Relaxed structures from a DFT study of interstitial H at the intrinsic stacking fault on (111) in AlP (F-43m)

They can include metastable forms and reference structures, such as a clean host or a free molecule. Learned potentials proposed many of the starting structures, and made any amorphous part.

A guest at one site (Al96HP96, charge +1), relaxed in r2SCAN:
193
Lattice="11.6211 -6.7095 0 0 13.4189 0 0 0 25.3224" pbc="T T T"
P 5.805 -3.35 2.353
P 9.684 -3.353 2.356
P 0 0.001 2.357
P 3.875 0.002 2.356
P 7.748 0.001 2.359
P 1.938 3.357 2.356
P 5.817 3.359 2.353
P 9.684 3.355 2.356
P 0 6.704 2.353
P 3.874 6.711 2.359
P 7.746 6.711 2.356
P 1.938 10.064 2.356
Al 7.741 -4.468 3.126
Al 1.939 -1.118 3.133
Al 5.811 -1.116 3.141
Al 9.684 -1.117 3.141
Al 0 2.24 3.133
Al 3.881 2.241 3.126
Al 7.748 2.237 3.141
Al 1.938 5.592 3.141
Al 5.81 5.593 3.141
Al 9.683 5.592 3.133
Al 0 8.94 3.126
Al 3.874 8.946 3.141
P 7.726 -4.459 5.5
P 1.939 -1.118 5.513
P 5.81 -1.115 5.518
P 9.683 -1.119 5.518
P 0 2.24 5.513
P 7.75 2.237 5.518
P 3.896 2.25 5.5
P 1.939 5.591 5.518
P 5.812 5.594 5.518
P 9.683 5.591 5.513
P 0 8.922 5.5
P 3.872 8.947 5.518
Al 9.658 -5.575 6.248
Al 1.964 1.135 6.248
Al 0 11.153 6.249
Al 3.878 -2.238 6.3
Al 7.746 -2.23 6.305
Al 5.816 1.118 6.305
Al 9.681 1.116 6.305
Al 0 4.479 6.3
Al 3.876 4.479 6.305
Al 7.744 4.472 6.3
Al 1.941 7.825 6.305
Al 5.806 7.828 6.305
P 9.634 -5.561 8.641
P 1.988 1.148 8.641
P 0 11.124 8.641
P 3.883 -2.241 8.678
P 7.747 -2.235 8.682
P 5.811 1.12 8.682
P 9.685 1.119 8.682
P 0 4.485 8.678
P 3.875 4.474 8.682
P 7.739 4.469 8.678
P 1.937 7.828 8.682
P 5.811 7.829 8.682
Al 0 0 8.917
Al 5.818 -3.358 9.487
Al 9.691 -3.327 9.481
Al 3.894 -0.018 9.481
Al 7.748 0.001 9.481
Al 9.658 3.348 9.481
Al 1.931 3.383 9.481
Al 5.804 3.352 9.487
Al 0 6.719 9.487
Al 3.874 6.71 9.481
Al 7.728 6.692 9.481
Al 1.964 10.057 9.481
H -0.001 0.012 10.784
P 5.811 -3.353 11.864
P 9.686 -3.347 11.86
P 3.879 -0.003 11.86
P 7.748 0.001 11.858
P 1.936 3.362 11.86
P 5.811 3.356 11.864
P 9.678 3.354 11.86
P 0 6.71 11.864
P 3.874 6.711 11.858
P 7.743 6.706 11.86
P 1.944 10.063 11.86
P 0 0.002 12.212
Al 9.598 -5.54 12.732
Al 3.878 -2.238 12.674
Al 7.743 -2.229 12.664
Al 5.818 1.121 12.664
Al 9.682 1.112 12.664
Al 2.024 1.17 12.731
Al 0 4.479 12.674
Al 3.879 4.48 12.664
Al 7.744 4.472 12.674
Al 1.94 7.822 12.664
Al 5.803 7.83 12.664
Al 0 11.084 12.729
P 3.874 -2.235 15.046
P 7.747 -2.234 15.038
P 5.812 1.12 15.038
P 9.684 1.119 15.038
P 0 4.474 15.046
P 3.875 4.475 15.038
P 7.748 4.475 15.046
P 1.938 7.828 15.038
P 5.81 7.829 15.038
P 9.674 -5.583 15.087
P 1.948 1.126 15.087
P 0 11.172 15.085
Al 5.813 -3.354 15.834
Al 7.748 0.002 15.833
Al 5.809 3.355 15.834
Al 0 6.713 15.834
Al 3.874 6.711 15.833
Al 9.681 -3.338 15.852
Al 0.001 0.002 15.86
Al 3.889 -0.004 15.852
Al 9.673 3.346 15.851
Al 1.941 3.372 15.852
Al 7.733 6.706 15.852
Al 1.949 10.055 15.851
P 5.812 -3.354 18.201
P 9.684 -3.349 18.213
P 0 0.001 18.218
P 3.879 0 18.213
P 7.748 0.001 18.2
P 1.938 3.361 18.213
P 5.81 3.356 18.201
P 9.681 3.353 18.213
P 0 6.712 18.201
P 3.874 6.711 18.2
P 7.743 6.709 18.213
P 1.941 10.063 18.213
Al 7.746 -4.471 18.997
Al 1.941 -1.119 19
Al 5.816 -1.119 18.997
Al 9.685 -1.111 18.997
Al 0 2.242 19
Al 3.876 2.239 18.997
Al 7.743 2.235 18.997
Al 1.937 5.598 18.997
Al 5.806 5.59 18.997
Al 9.681 5.59 19
Al 0 8.946 18.997
Al 3.879 8.945 18.997
P 7.747 -4.471 21.365
P 1.938 -1.117 21.366
P 5.813 -1.118 21.365
P 9.685 -1.115 21.365
P 0 2.238 21.366
P 3.875 2.238 21.365
P 7.746 2.237 21.364
P 1.937 5.595 21.365
P 5.809 5.592 21.365
P 9.684 5.592 21.366
P 0 8.947 21.365
P 3.876 8.946 21.364
Al 3.875 -2.236 22.149
Al 0 4.476 22.149
Al 7.747 4.474 22.149
Al 9.684 -5.59 22.151
Al 7.749 -2.235 22.152
Al 1.938 1.12 22.151
Al 5.811 1.119 22.152
Al 9.684 1.121 22.152
Al 3.873 4.475 22.152
Al 1.938 7.83 22.152
Al 5.811 7.828 22.152
Al 0 11.183 22.151
P 9.684 -5.59 24.522
P 3.873 -2.235 24.519
P 7.748 -2.235 24.522
P 1.937 1.12 24.522
P 5.811 1.119 24.522
P 9.684 1.119 24.522
P 0 4.473 24.519
P 3.874 4.475 24.522
P 7.749 4.475 24.519
P 1.938 7.829 24.522
P 5.811 7.829 24.522
P 0 11.183 24.522
Al 5.809 -3.352 25.303
Al 9.685 -3.353 25.304
Al 0 0.001 25.305
Al 3.875 0.001 25.304
Al 7.748 0.001 25.307
Al 1.937 3.357 25.304
Al 5.813 3.357 25.303
Al 9.684 3.356 25.304
Al 0 6.709 25.303
Al 3.874 6.711 25.307
Al 7.747 6.71 25.304
Al 1.938 10.065 25.304

A guest at one site (Al96HP96, charge +1), relaxed in r2SCAN:
193
Lattice="11.6211 -6.7095 0 0 13.4189 0 0 0 25.3224" pbc="T T T"
H 11.618 -6.705 1.301
P 5.812 -3.353 2.363
P 9.679 -3.351 2.36
P 3.878 0.006 2.36
P 7.748 0.002 2.361
P 1.943 3.359 2.36
P 5.811 3.357 2.363
P 9.686 3.351 2.36
P 0.001 6.712 2.363
P 3.874 6.712 2.361
P 7.744 6.715 2.36
P 1.936 10.061 2.36
P 0 0.002 2.728
Al 7.744 -4.468 3.166
Al 2.026 -1.167 3.232
Al 5.818 -1.118 3.16
Al 9.683 -1.109 3.16
Al 3.879 2.241 3.166
Al 7.742 2.234 3.16
Al 0 2.341 3.233
Al 9.596 5.542 3.233
Al 1.939 5.601 3.16
Al 5.804 5.591 3.16
Al 0.001 8.943 3.166
Al 3.88 8.943 3.16
P 7.746 -4.47 5.531
P 5.812 -1.116 5.529
P 9.685 -1.115 5.529
P 3.876 2.24 5.531
P 7.747 2.238 5.529
P 1.937 5.594 5.529
P 5.81 5.593 5.529
P 0.001 8.946 5.531
P 3.875 8.948 5.529
P 1.95 -1.123 5.58
P 0.001 2.253 5.58
P 9.672 5.586 5.581
Al 9.673 -5.582 6.343
Al 3.893 -2.245 6.347
Al 7.749 -2.232 6.325
Al 1.949 1.127 6.343
Al 5.813 1.118 6.325
Al 9.682 1.12 6.325
Al 0.001 4.497 6.348
Al 3.873 4.477 6.325
Al 7.729 4.464 6.348
Al 1.94 7.829 6.325
Al 5.81 7.828 6.325
Al 0 11.171 6.343
P 9.683 -5.588 8.704
P 3.88 -2.238 8.707
P 7.748 -2.234 8.692
P 1.939 1.122 8.704
P 5.811 1.12 8.692
P 9.684 1.121 8.692
P 0.001 4.482 8.708
P 3.874 4.475 8.692
P 7.742 4.472 8.708
P 1.938 7.83 8.692
P 5.811 7.829 8.692
P 0.001 11.182 8.704
Al 5.817 -3.356 9.496
Al 9.683 -3.349 9.495
Al 0.001 0.002 9.495
Al 3.878 0.002 9.495
Al 7.748 0.002 9.49
Al 1.939 3.361 9.495
Al 5.805 3.353 9.496
Al 9.682 3.354 9.495
Al 0.001 6.719 9.496
Al 3.874 6.712 9.49
Al 7.744 6.711 9.495
Al 1.94 10.063 9.495
P 5.813 -3.354 11.869
P 9.684 -3.352 11.868
P 0 0.002 11.869
P 3.875 0.002 11.868
P 7.748 0.002 11.865
P 1.938 3.358 11.868
P 5.809 3.355 11.869
P 9.684 3.356 11.868
P 0 6.714 11.869
P 3.874 6.712 11.865
P 7.747 6.712 11.868
P 1.938 10.066 11.868
Al 9.684 -5.589 12.659
Al 3.875 -2.235 12.657
Al 7.748 -2.233 12.66
Al 1.938 1.121 12.659
Al 5.812 1.119 12.66
Al 9.683 1.12 12.66
Al 0 4.476 12.657
Al 3.874 4.476 12.66
Al 7.747 4.475 12.657
Al 1.939 7.83 12.66
Al 5.81 7.829 12.66
Al 0 11.184 12.659
P 9.684 -5.589 15.036
P 3.873 -2.234 15.033
P 7.747 -2.234 15.036
P 1.938 1.121 15.036
P 5.812 1.12 15.036
P 9.684 1.12 15.036
P 0.001 4.474 15.033
P 3.875 4.476 15.036
P 7.749 4.476 15.033
P 1.938 7.829 15.036
P 5.81 7.83 15.036
P 0.001 11.184 15.036
Al 5.809 -3.351 15.815
Al 9.685 -3.352 15.816
Al 0.001 0.002 15.816
Al 3.875 0.002 15.816
Al 7.748 0.002 15.819
Al 1.937 3.358 15.816
Al 5.813 3.358 15.815
Al 9.684 3.357 15.816
Al 0.001 6.709 15.815
Al 3.874 6.712 15.819
Al 7.747 6.711 15.816
Al 1.938 10.066 15.816
P 9.684 -3.351 18.19
P 5.805 -3.349 18.187
P 0.001 0.002 18.191
P 3.876 0.003 18.19
P 7.748 0.002 18.193
P 1.939 3.358 18.19
P 5.817 3.36 18.187
P 9.684 3.355 18.19
P 0.001 6.705 18.187
P 3.874 6.712 18.193
P 7.746 6.712 18.19
P 1.938 10.065 18.19
Al 7.742 -4.467 18.961
Al 1.939 -1.117 18.967
Al 5.812 -1.115 18.975
Al 9.684 -1.116 18.975
Al 0.001 2.24 18.967
Al 3.881 2.242 18.961
Al 7.748 2.237 18.975
Al 1.939 5.594 18.975
Al 5.81 5.594 18.975
Al 9.683 5.593 18.967
Al 0.001 8.941 18.961
Al 3.874 8.947 18.975
P 7.727 -4.459 21.335
P 1.94 -1.117 21.347
P 0.001 2.241 21.347
P 3.895 2.251 21.335
P 9.683 5.592 21.347
P 0.001 8.924 21.335
P 5.812 -1.114 21.352
P 9.683 -1.117 21.352
P 7.749 2.237 21.352
P 1.939 5.593 21.352
P 5.811 5.595 21.352
P 3.873 8.947 21.352
Al 9.659 -5.574 22.084
Al 3.879 -2.237 22.132
Al 7.747 -2.229 22.14
Al 1.963 1.135 22.084
Al 5.816 1.118 22.14
Al 9.681 1.117 22.14
Al 0.001 4.481 22.132
Al 3.875 4.48 22.14
Al 7.743 4.472 22.132
Al 1.941 7.827 22.14
Al 5.807 7.828 22.14
Al 0.001 11.155 22.084
P 9.635 -5.561 24.477
P 3.887 -2.242 24.509
P 7.75 -2.234 24.518
P 1.987 1.149 24.477
P 5.81 1.118 24.518
P 9.684 1.122 24.518
P 0.001 4.49 24.509
P 3.872 4.475 24.518
P 7.735 4.468 24.509
P 1.939 7.832 24.518
P 5.812 7.828 24.518
P 0.001 11.127 24.477
Al 0.001 0.002 24.753
Al 5.821 -3.358 25.315
Al 9.697 -3.324 25.31
Al 3.894 -0.022 25.31
Al 7.748 0.002 25.312
Al 1.926 3.386 25.31
Al 5.801 3.351 25.315
Al 9.654 3.352 25.31
Al 0.001 6.723 25.315
Al 3.874 6.712 25.312
Al 7.729 6.687 25.31
Al 1.968 10.062 25.31

A guest at one site (Al96HP96, charge +1), relaxed in r2SCAN:
193
Lattice="11.6211 -6.7095 0 0 13.4189 0 0 0 25.3224" pbc="T T T"
Al 11.617 -6.703 0.006
Al 5.813 -3.341 0.004
Al 9.677 -3.349 0.006
Al 3.875 0 0.002
Al 7.754 0.006 0.006
Al 11.618 0.016 0.005
Al 1.907 3.361 0.005
Al 5.843 3.361 0.005
Al 9.694 3.361 0.006
Al 7.753 6.725 0.005
Al 3.875 6.761 0.046
Al 1.936 10.078 0.004
P 5.812 -3.346 2.37
P 9.685 -3.348 2.37
P 0.001 0.007 2.37
P 3.875 0.006 2.366
P 7.748 0.007 2.37
P 1.938 3.362 2.368
P 5.812 3.362 2.367
P 9.686 3.362 2.37
P 0 6.718 2.369
P 3.875 6.726 2.397
P 7.75 6.718 2.369
P 1.937 10.073 2.37
Al 7.748 -4.465 3.164
Al 1.938 -1.111 3.163
Al 5.812 -1.111 3.163
Al 9.685 -1.111 3.162
Al -0.001 2.243 3.163
Al 3.875 2.241 3.16
Al 7.751 2.243 3.163
Al 1.932 5.598 3.165
Al 5.817 5.598 3.165
Al 9.686 5.598 3.162
Al 0.001 8.954 3.164
Al 3.875 8.966 3.174
P 7.749 -4.468 5.53
P 1.938 -1.113 5.53
P 5.811 -1.113 5.53
P 9.685 -1.113 5.529
P 0.001 2.241 5.529
P 3.875 2.241 5.527
P 7.748 2.241 5.529
P 1.937 5.595 5.531
P 5.813 5.595 5.531
P 9.685 5.596 5.529
P 0.001 8.951 5.53
P 3.875 8.954 5.537
Al 9.686 -5.587 6.319
Al 3.875 -2.229 6.323
Al 7.749 -2.231 6.319
Al 1.938 1.123 6.319
Al 5.812 1.123 6.319
Al 9.685 1.123 6.319
Al 0 4.477 6.32
Al 3.875 4.477 6.319
Al 7.75 4.477 6.32
Al 1.937 7.832 6.32
Al 5.812 7.832 6.32
Al 0.001 11.187 6.319
P 9.686 -5.589 8.688
P 3.875 -2.234 8.691
P 7.749 -2.234 8.688
P 1.938 1.12 8.688
P 5.811 1.12 8.688
P 9.685 1.12 8.688
P 0.001 4.474 8.689
P 3.875 4.474 8.688
P 7.749 4.474 8.689
P 1.938 7.828 8.688
P 5.812 7.828 8.688
P 0.001 11.185 8.688
Al 5.813 -3.354 9.479
Al 9.685 -3.354 9.481
Al 0.001 0.002 9.481
Al 3.875 0.003 9.482
Al 7.748 0.002 9.481
Al 1.938 3.356 9.481
Al 5.812 3.356 9.481
Al 9.686 3.356 9.481
Al 0 6.71 9.481
Al 3.875 6.71 9.48
Al 7.749 6.71 9.481
Al 1.937 10.065 9.479
P 5.814 -3.358 11.857
P 9.685 -3.357 11.861
P 0.001 -0.002 11.86
P 3.875 -0.002 11.862
P 7.749 -0.002 11.86
P 1.938 3.353 11.86
P 5.812 3.353 11.86
P 9.686 3.353 11.86
P 0 6.707 11.86
P 3.875 6.707 11.86
P 7.75 6.707 11.86
P 1.935 10.061 11.857
Al 7.749 -2.238 12.649
Al 1.937 1.117 12.648
Al 5.813 1.117 12.648
Al 9.686 1.116 12.649
Al 0.001 4.471 12.647
Al 3.875 4.471 12.648
Al 7.749 4.471 12.647
Al 1.937 7.825 12.646
Al 5.813 7.825 12.646
Al 9.685 7.826 12.649
Al 0.001 11.181 12.649
Al 3.875 11.175 12.638
P 7.749 -2.241 15.031
P 1.937 1.114 15.031
P 5.813 1.114 15.031
P 9.686 1.114 15.032
P -0.001 4.469 15.03
P 3.875 4.469 15.032
P 7.751 4.469 15.03
P 1.935 7.821 15.028
P 5.814 7.821 15.028
P 9.685 7.823 15.032
P 0.001 11.178 15.031
P 3.875 11.163 15.017
Al 9.685 -3.36 15.812
Al 3.875 -0.022 15.782
Al 7.75 -0.005 15.812
Al 9.686 3.35 15.812
Al 1.935 3.352 15.806
Al 5.815 3.352 15.806
Al 0 6.704 15.812
Al 3.875 6.708 15.802
Al 7.749 6.704 15.812
Al 1.936 10.056 15.808
Al 5.813 10.056 15.808
Al 0 13.414 15.812
P 9.687 -3.36 18.189
P 3.875 -0.052 18.156
P 7.753 -0.006 18.19
P 9.684 3.349 18.189
P 1.933 3.352 18.191
P 5.817 3.352 18.191
P 0.001 6.701 18.191
P 3.875 6.717 18.182
P 7.749 6.701 18.191
P 11.618 6.704 18.19
P 1.934 10.052 18.185
P 5.815 10.052 18.185
Al 3.875 2.19 18.854
Al 11.617 -4.482 18.975
Al 5.825 -1.135 18.967
Al 9.687 -1.126 18.979
Al 7.754 2.227 18.975
Al 11.619 2.23 18.972
Al 1.949 5.597 18.955
Al 5.801 5.597 18.955
Al 9.684 5.583 18.979
Al 7.752 8.939 18.972
Al 3.875 8.951 18.977
Al 1.925 12.283 18.967
P 3.875 1.896 21.23
P 7.771 -4.464 21.348
P 5.823 -1.16 21.346
P 11.6 2.246 21.348
P 1.891 5.637 21.345
P 5.859 5.637 21.345
P 1.926 12.259 21.346
P 11.62 -4.466 21.354
P 9.689 -1.115 21.356
P 7.751 2.244 21.354
P 9.681 5.595 21.356
P 3.875 8.944 21.356
H 3.877 3.258 21.655
Al 9.686 -5.593 22.158
Al 7.768 -2.244 22.157
Al 11.604 -2.24 22.175
Al 1.852 1.041 22.175
Al 5.898 1.041 22.175
Al 9.685 1.117 22.158
Al 7.766 4.469 22.175
Al 11.603 4.466 22.157
Al 1.912 7.882 22.158
Al 5.837 7.882 22.158
Al 3.875 11.174 22.16
Al 3.875 4.995 22.341
P 9.687 -5.581 24.526
P 3.875 -2.231 24.526
P 7.748 -2.227 24.525
P 11.612 -2.222 24.534
P 1.939 1.126 24.53
P 5.81 1.126 24.53
P 9.683 1.128 24.526
P 7.759 4.488 24.534
P 1.936 7.841 24.528
P 5.814 7.841 24.528
P 0.002 11.192 24.525
P 3.875 4.498 24.595

A guest at one site (Al96HP96, charge +1), relaxed in r2SCAN:
193
Lattice="11.6211 -6.7095 0 0 13.4189 0 0 0 25.3224" pbc="T T T"
P 5.829 3.367 2.343
P 5.816 -3.351 2.359
P 9.689 -3.349 2.356
P 0.006 0.005 2.359
P 3.881 0.004 2.358
P 7.753 0.004 2.358
P 1.942 3.36 2.358
P 9.693 3.358 2.355
P 0.005 6.714 2.359
P 3.879 6.714 2.358
P 7.754 6.717 2.355
P 1.944 10.067 2.356
Al 7.754 -4.467 3.14
Al 1.943 -1.117 3.135
Al 5.818 -1.115 3.142
Al 9.69 -1.113 3.141
Al 0.003 2.242 3.135
Al 3.895 2.25 3.111
Al 7.757 2.241 3.136
Al 1.942 5.598 3.142
Al 5.819 5.599 3.136
Al 9.688 5.595 3.131
Al 0.007 8.951 3.14
Al 3.88 8.95 3.141
P 7.757 -4.467 5.52
P 1.944 -1.118 5.521
P 5.82 -1.117 5.521
P 9.691 -1.115 5.518
P 0.003 2.244 5.521
P 7.763 2.242 5.514
P 3.923 2.266 5.484
P 1.941 5.6 5.521
P 5.822 5.603 5.514
P 9.68 5.59 5.512
P 0.01 8.953 5.52
P 3.879 8.952 5.518
Al 1.982 1.145 6.182
Al 3.886 -2.235 6.305
Al 7.758 -2.232 6.31
Al 5.835 1.118 6.295
Al 9.694 1.121 6.3
Al 0.006 4.485 6.304
Al 3.885 4.496 6.295
Al 7.746 4.473 6.307
Al 11.613 4.482 6.284
Al 1.945 7.836 6.31
Al 5.817 7.837 6.3
Al 9.687 7.818 6.284
P 2.234 1.291 8.558
P 7.749 -2.242 8.686
P 11.613 -2.236 8.683
P 5.855 1.131 8.673
P 9.69 1.095 8.675
P 11.606 4.411 8.673
P 3.907 4.507 8.673
P 7.751 4.476 8.686
P 1.933 7.833 8.686
P 5.792 7.846 8.675
P 9.622 7.847 8.674
P 3.869 11.176 8.683
H 1.045 0.607 8.959
Al 5.813 -3.351 9.493
Al 9.68 -3.339 9.516
Al 3.986 -0.036 9.505
Al 7.765 -0.012 9.49
Al 9.653 3.304 9.492
Al 5.821 3.361 9.493
Al 1.961 3.472 9.505
Al 0.004 6.711 9.493
Al 3.872 6.732 9.49
Al 7.687 6.709 9.492
Al 1.948 10.054 9.516
Al 11.17 6.45 9.675
P 9.679 -3.357 11.881
P 3.875 -0.008 11.865
P 7.742 -0.004 11.865
P 11.616 -0.001 11.867
P 9.673 3.347 11.867
P 1.93 3.362 11.865
P 5.804 3.352 11.866
P 3.867 6.709 11.865
P 7.734 6.705 11.867
P 11.592 6.694 11.934
P 1.932 10.062 11.881
P 5.806 10.061 11.867
Al 7.738 -2.236 12.673
Al 11.612 -2.231 12.676
Al 1.951 1.127 12.65
Al 5.812 1.119 12.67
Al 9.676 1.109 12.671
Al 11.609 4.434 12.702
Al 3.875 4.476 12.67
Al 7.737 4.468 12.673
Al 1.932 7.821 12.673
Al 5.798 7.827 12.671
Al 9.644 7.838 12.702
Al 3.873 11.174 12.677
P 7.741 -2.237 15.044
P 11.616 -2.238 15.046
P 1.928 1.114 15.024
P 5.805 1.117 15.041
P 9.678 1.114 15.043
P 3.869 4.471 15.041
P 7.743 4.471 15.044
P 1.932 7.824 15.044
P 5.803 7.826 15.043
P 3.869 11.18 15.046
P 11.614 4.463 15.063
P 9.672 7.828 15.063
Al 9.677 -3.35 15.842
Al 3.868 -0.001 15.83
Al 7.741 -0.002 15.835
Al 11.616 -0.001 15.837
Al 9.673 3.347 15.842
Al 1.932 3.352 15.829
Al 5.805 3.353 15.834
Al 3.868 6.707 15.835
Al 7.734 6.705 15.842
Al 11.615 6.707 15.835
Al 1.937 10.057 15.842
Al 5.806 10.062 15.837
P 9.681 -3.353 18.206
P -0.001 0.001 18.2
P 3.869 0.001 18.197
P 7.744 0 18.202
P 11.618 0 18.203
P 1.935 3.352 18.197
P 5.808 3.354 18.201
P 9.68 3.353 18.206
P 3.871 6.708 18.202
P 7.743 6.709 18.206
P 1.936 10.063 18.206
P 5.808 10.063 18.203
Al 11.62 -4.472 18.991
Al 1.936 -1.118 18.991
Al 5.807 -1.118 18.989
Al 9.681 -1.117 18.994
Al 3.871 2.236 18.99
Al 7.743 2.235 18.994
Al 11.619 2.235 18.994
Al 1.934 5.59 18.989
Al 5.807 5.59 18.994
Al 9.683 5.591 18.99
Al 3.873 8.944 18.994
Al 7.744 8.946 18.994
P 7.748 -4.472 21.363
P 1.938 -1.116 21.361
P 5.81 -1.117 21.359
P 9.684 -1.116 21.362
P 0.001 2.238 21.361
P 3.874 2.238 21.36
P 7.747 2.238 21.362
P 1.937 5.592 21.359
P 5.81 5.592 21.362
P 9.687 5.594 21.359
P 0 8.947 21.363
P 3.874 8.946 21.362
Al 9.686 -5.589 22.147
Al 3.875 -2.235 22.147
Al 7.747 -2.234 22.148
Al 1.938 1.12 22.148
Al 5.811 1.119 22.147
Al 9.685 1.12 22.149
Al 0.001 4.475 22.147
Al 3.873 4.474 22.147
Al 7.75 4.476 22.144
Al 1.937 7.828 22.148
Al 5.811 7.829 22.149
Al 0.002 11.184 22.147
P 9.689 -5.587 24.52
P 3.878 -2.234 24.52
P 7.75 -2.233 24.52
P 1.941 1.122 24.521
P 5.814 1.121 24.52
P 9.687 1.121 24.521
P 0.003 4.477 24.52
P 3.877 4.476 24.52
P 7.755 4.479 24.515
P 1.94 7.83 24.52
P 5.813 7.831 24.521
P 0.005 11.186 24.52
Al 5.814 -3.352 25.305
Al 9.688 -3.351 25.302
Al 0.004 0.004 25.303
Al 3.878 0.002 25.303
Al 7.751 0.003 25.305
Al 1.939 3.359 25.303
Al 5.819 3.361 25.293
Al 9.689 3.358 25.302
Al 0.003 6.713 25.305
Al 3.877 6.712 25.305
Al 7.752 6.714 25.302
Al 1.941 10.067 25.302

A guest at one site (Al96HP96, charge +1), relaxed in r2SCAN:
193
Lattice="11.6211 -6.7095 0 0 13.4189 0 0 0 25.3224" pbc="T T T"
P 11.62 -6.709 2.35
P 9.663 -3.341 2.337
P 3.877 0 2.35
P 1.938 3.359 2.35
P 5.833 3.369 2.337
P 1.938 10.041 2.337
P 5.81 -3.354 2.355
P 7.748 0.003 2.355
P 9.686 3.355 2.355
P -0.001 6.71 2.355
P 3.876 6.71 2.355
P 7.748 6.713 2.355
Al 11.595 -4.456 3.086
Al 5.816 -1.12 3.135
Al 9.684 -1.112 3.143
Al 7.753 2.236 3.143
Al 11.618 2.235 3.143
Al 3.901 2.253 3.086
Al 1.938 5.598 3.135
Al 5.812 5.598 3.143
Al 9.68 5.59 3.135
Al 3.878 8.944 3.143
Al 7.744 8.946 3.143
Al 1.938 12.272 3.086
P 7.749 -4.473 5.52
P 11.572 -4.442 5.478
P 5.824 -1.124 5.513
P 9.687 -1.117 5.521
P 7.747 2.236 5.521
P 3.924 2.267 5.478
P 1.938 5.607 5.513
P 5.809 5.592 5.521
P 9.672 5.585 5.513
P 0 8.949 5.521
P 3.875 8.949 5.521
P 1.938 12.244 5.478
Al 1.938 1.12 5.749
Al 3.905 -2.239 6.313
Al 7.758 -2.241 6.319
Al 5.83 1.096 6.313
Al 9.685 1.12 6.313
Al 0.012 4.503 6.313
Al 3.863 4.503 6.313
Al 7.738 4.469 6.319
Al 11.591 4.47 6.313
Al 1.938 7.841 6.319
Al 5.811 7.829 6.313
Al 9.666 7.805 6.313
H 1.939 1.122 7.615
P 9.681 -5.585 8.685
P 7.748 -2.235 8.689
P 11.616 -2.234 8.685
P 5.815 1.124 8.685
P 9.685 1.12 8.684
P 3.88 4.475 8.685
P 7.748 4.474 8.689
P 1.938 7.829 8.689
P 5.811 7.829 8.684
P 0.003 11.178 8.685
P 3.872 11.179 8.685
P 1.938 1.12 9.041
Al 5.816 -3.359 9.49
Al 9.68 -3.35 9.499
Al 7.755 0.001 9.49
Al 11.619 0.008 9.49
Al 5.816 3.359 9.499
Al 9.681 3.351 9.49
Al 3.877 6.718 9.49
Al 7.741 6.71 9.49
Al 1.938 10.06 9.499
Al 3.961 -0.048 9.56
Al 1.938 3.456 9.56
Al 11.535 6.661 9.559
P 5.812 -3.354 11.865
P 9.686 -3.354 11.871
P 3.886 -0.005 11.914
P 7.749 0.001 11.865
P 1.938 3.369 11.914
P 5.81 3.356 11.871
P 9.685 3.356 11.865
P 0 6.712 11.865
P 3.875 6.712 11.865
P 7.747 6.711 11.865
P 11.611 6.705 11.913
P 1.938 10.067 11.871
Al 7.747 -2.234 12.666
Al 11.61 -2.224 12.684
Al 1.938 1.12 12.693
Al 5.826 1.125 12.684
Al 9.685 1.12 12.664
Al 3.886 4.485 12.684
Al 7.749 4.475 12.666
Al 11.619 4.459 12.684
Al 1.938 7.828 12.666
Al 5.811 7.829 12.664
Al 9.67 7.834 12.684
Al 3.878 11.168 12.684
P 7.747 -2.234 15.04
P 9.685 1.12 15.038
P 7.75 4.475 15.04
P 1.938 7.827 15.04
P 5.811 7.829 15.038
P 9.681 -5.587 15.053
P 11.618 -2.233 15.053
P 1.938 1.12 15.057
P 5.815 1.122 15.053
P 3.879 4.477 15.053
P 0.001 11.179 15.053
P 3.874 11.179 15.053
Al 5.814 -3.356 15.834
Al 9.68 -3.35 15.838
Al 3.878 -0.001 15.836
Al 7.752 0.001 15.834
Al 1.938 3.361 15.836
Al 5.816 3.359 15.838
Al 9.683 3.354 15.834
Al 0 6.715 15.834
Al 3.876 6.715 15.834
Al 7.745 6.71 15.834
Al 11.618 6.709 15.836
Al 1.938 10.06 15.838
P 5.812 -3.354 18.201
P 9.684 -3.352 18.205
P 0 0.001 18.203
P 3.875 0.001 18.203
P 7.75 0.001 18.201
P 1.938 3.357 18.203
P 5.813 3.357 18.205
P 9.684 3.355 18.201
P 0 6.713 18.201
P 3.875 6.713 18.201
P 7.747 6.711 18.201
P 1.938 10.064 18.205
Al 7.748 -4.472 18.99
Al 1.938 -1.117 18.988
Al 5.812 -1.117 18.986
Al 9.686 -1.116 18.989
Al 0 2.238 18.988
Al 3.875 2.238 18.988
Al 7.749 2.237 18.989
Al 1.938 5.594 18.986
Al 5.811 5.594 18.989
Al 9.684 5.592 18.986
Al 0 8.948 18.99
Al 3.876 8.948 18.989
P 7.748 -4.472 21.36
P 1.938 -1.117 21.359
P 5.81 -1.116 21.356
P 9.685 -1.116 21.36
P 0.001 2.238 21.359
P 3.875 2.238 21.359
P 7.749 2.238 21.36
P 1.938 5.592 21.356
P 5.812 5.593 21.36
P 9.686 5.593 21.356
P 0 8.947 21.36
P 3.875 8.947 21.36
Al 9.685 -5.59 22.141
Al 3.875 -2.235 22.141
Al 7.746 -2.234 22.14
Al 1.938 1.12 22.141
Al 5.812 1.119 22.141
Al 9.685 1.12 22.144
Al 0.001 4.475 22.141
Al 3.874 4.475 22.141
Al 7.75 4.476 22.14
Al 1.938 7.827 22.14
Al 5.811 7.829 22.144
Al 0 11.184 22.141
P 9.684 -5.589 24.515
P 3.875 -2.236 24.515
P 7.742 -2.232 24.513
P 1.938 1.12 24.516
P 5.813 1.12 24.515
P 9.685 1.12 24.518
P 0 4.476 24.515
P 3.876 4.476 24.515
P 7.754 4.478 24.513
P 1.938 7.822 24.513
P 5.811 7.829 24.518
P 0 11.182 24.515
Al 5.811 -3.354 25.3
Al 9.679 -3.349 25.285
Al -0.001 0.001 25.292
Al 3.876 0.001 25.292
Al 7.749 0.003 25.3
Al 1.938 3.358 25.292
Al 5.818 3.36 25.285
Al 9.686 3.355 25.3
Al 0 6.711 25.3
Al 3.876 6.711 25.3
Al 7.747 6.712 25.3
Al 1.938 10.058 25.285
